Relaxed surfaces of As2S3 (P-1)

Miller indices refer to the conventional cell with roughly a = 7.0 Å, b = 11.0 Å, c = 11.3 Å, alpha = 90.2°, beta = 107.9°, gamma = 90.0°. A slab's termination, or an adsorbate's site, needn't be the most stable one. Unless it was free, the lattice is the bulk crystal's, which may come from another functional.

A (001) slab (16 As and 24 S atoms), relaxed in r2SCAN+rVV10 with the first 18 atoms held:
40
Lattice="6.965 0 0 -0.035 11.121 0 0 0 24.0037" pbc="T T F"
S 6.108 1.249 9.839
As 2.623 7.376 9.825
As 6.118 7.473 9.871
As 0.926 11.113 10.589
S 4.382 6.143 10.673
S 0.877 6.205 10.767
As 4.378 10.248 10.957
S 2.609 8.894 11.519
S 6.107 8.905 11.622
S 0.896 3.323 12.38
S 4.378 3.351 12.475
As 6.14 4.691 13.049
S 2.641 0.645 13.229
S 6.139 0.572 13.332
As 2.692 5.548 13.408
As 0.912 1.9 14.141
As 4.387 1.824 14.159
S 0.882 6.811 14.175
S 0.85 2.23 6.778
S 4.347 2.22 6.898
S 6.076 5.047 7.428
As 2.572 0.928 7.521
S 2.586 5.134 7.553
As 6.018 0.013 7.969
As 0.839 3.836 8.399
As 4.34 3.905 8.449
S 4.317 9.67 8.746
S 0.836 9.845 8.711
S 2.615 1.469 9.73
S 4.348 7.019 14.266
S 6.087 4.114 15.26
S 2.6 4.275 15.284
As 2.575 9.39 15.601
As 6.071 9.457 15.552
As 0.792 5.575 16.041
As 4.305 6.475 16.475
S 4.32 10.686 16.452
S 0.844 10.599 16.569
S 6.078 7.767 17.101
S 2.586 7.783 17.221

A (010) slab (16 As and 24 S atoms), relaxed in r2SCAN+rVV10 with the first 22 atoms held:
40
Lattice="6.965 0 0 3.4649 10.8815 0 0 0 29.3875" pbc="T T F"
As 7.738 4.131 11.919
As 2.657 6.759 11.916
S 4.347 9.494 12.509
S 7.806 9.4 12.571
As 4.29 3.773 12.776
S 7.812 5.992 13.18
S 4.331 5.964 13.35
As 9.553 10.343 13.742
As 6.082 10.297 13.839
S 2.569 3.105 14.145
S 6.052 3.2 14.117
S 6.072 8.547 15.272
S 9.539 8.65 15.261
As 2.553 4.867 15.567
As 6.043 4.885 15.642
S 0.831 0.522 16.039
S 4.322 0.565 16.221
As 4.343 9.213 16.615
S 7.789 3.955 16.822
S 4.291 4.058 16.895
As 2.504 1.316 17.477
As 7.856 9.582 17.479
S 6.088 6.892 6.543
S 2.617 7.082 6.663
As 4.345 6.096 7.821
As 7.843 6.166 7.881
S 7.819 7.817 9.442
S 4.327 7.649 9.497
S 6.09 4.859 10.417
S 2.568 4.904 10.642
As 6.12 7.109 10.783
As 6.002 1.674 18.624
S 6.054 10.342 18.748
S 9.497 10.307 18.991
S 0.832 2.214 19.91
S 4.3 2.379 19.961
As 4.278 0.729 21.525
As 0.812 0.662 21.585
S 2.541 1.647 22.744
S 6.032 1.456 22.862

A (010) slab (16 As and 24 S atoms), relaxed in r2SCAN+rVV10 with the first 16 atoms held:
40
Lattice="6.965 0 0 3.4649 10.8815 0 0 0 24.9986" pbc="T T F"
As 4.277 0.601 10.578
As 0.807 0.554 10.675
S 6.028 4.934 11.067
S 2.548 4.905 11.237
As 6.07 7.125 11.641
S 2.554 1.498 11.846
S 6.013 1.404 11.908
As 7.703 4.139 12.501
As 2.622 6.767 12.498
S 4.312 9.502 13.09
S 7.771 9.408 13.153
As 4.255 3.781 13.358
S 7.777 6.001 13.762
S 4.296 5.972 13.932
As 9.518 10.352 14.323
As 6.047 10.305 14.42
As 7.713 9.572 7.142
S 6.066 6.524 7.335
S 2.54 6.891 7.46
As 5.998 1.869 7.852
S 6.085 10.358 8.105
S 9.597 10.471 8.073
As 4.289 6.012 8.708
As 7.81 5.982 8.787
S 0.847 2.271 9.124
S 4.26 2.388 9.166
S 4.331 7.713 10.224
S 7.787 7.757 10.227
S 2.538 3.149 14.772
S 5.994 3.193 14.775
S 6.065 8.519 15.833
S 9.478 8.636 15.875
As 2.515 4.924 16.212
As 6.036 4.894 16.29
S 0.728 0.436 16.926
S 4.24 0.548 16.894
As 4.326 9.037 17.146
S 7.785 4.015 17.539
S 4.259 4.382 17.663
As 2.612 1.334 17.857

A (001) slab (32 As and 48 S atoms), relaxed in r2SCAN+rVV10 with the first 44 atoms held:
80
Lattice="6.965 0 0 -0.035 11.121 0 0 0 34.8853" pbc="T T F"
S 2.609 8.894 11.519
S 6.107 8.905 11.622
S 0.896 3.323 12.38
S 4.378 3.351 12.475
As 6.14 4.691 13.049
S 2.641 0.645 13.229
S 6.139 0.572 13.332
As 2.692 5.548 13.408
As 0.912 1.9 14.141
As 4.387 1.824 14.159
S 0.882 6.811 14.175
S 4.367 6.981 14.204
S 6.099 4.116 15.24
S 2.619 4.286 15.268
As 2.589 9.197 15.302
As 6.078 9.273 15.285
As 0.808 5.549 16.035
S 4.326 10.525 16.112
S 0.859 10.452 16.215
As 4.325 6.406 16.394
S 6.087 7.746 16.969
S 2.605 7.774 17.064
S 4.358 2.192 17.822
S 0.891 2.203 17.925
As 6.087 0.849 18.486
S 2.624 4.892 18.677
S 6.083 4.954 18.77
As 2.539 11.105 18.854
As 4.348 3.624 19.573
As 0.877 3.721 19.619
S 0.866 9.666 19.648
S 4.357 9.848 19.605
S 2.643 1.241 20.72
S 6.134 1.423 20.677
As 6.124 7.368 20.706
As 2.653 7.465 20.752
As 4.426 11.105 21.471
S 0.917 6.135 21.555
S 4.377 6.197 21.648
As 0.913 10.24 21.839
S 6.109 8.886 22.4
S 2.642 8.897 22.504
S 4.396 3.315 23.261
S 0.913 3.343 23.356
S 0.816 2.378 6.476
S 4.329 2.391 6.547
S 6.062 5.24 7.118
As 2.564 1.134 7.207
S 2.557 5.324 7.268
As 5.945 0.04 7.847
As 0.811 4.009 8.08
As 4.326 4.07 8.102
S 0.825 10.017 8.565
S 4.29 9.717 8.694
S 2.646 1.727 9.417
S 6.069 1.442 9.605
As 2.612 7.418 9.778
As 6.123 7.507 9.829
As 1.021 0.345 10.303
S 4.383 6.1 10.491
S 0.875 6.16 10.643
As 4.377 10.228 10.93
As 2.672 4.66 23.959
S 6.141 0.596 24.237
S 2.669 0.527 24.395
As 6.261 5.908 24.579
As 0.908 1.863 25.093
As 4.415 1.927 25.063
S 4.342 7.002 25.286
S 0.919 7.283 25.474
S 2.597 4.155 26.195
S 6.093 4.449 26.308
As 2.592 9.622 26.786
As 6.047 9.562 26.81
As 4.219 5.597 27.039
S 0.826 10.877 27.623
As 0.833 6.685 27.683
S 4.33 10.794 27.767
S 2.598 7.941 28.341
S 6.051 7.931 28.414
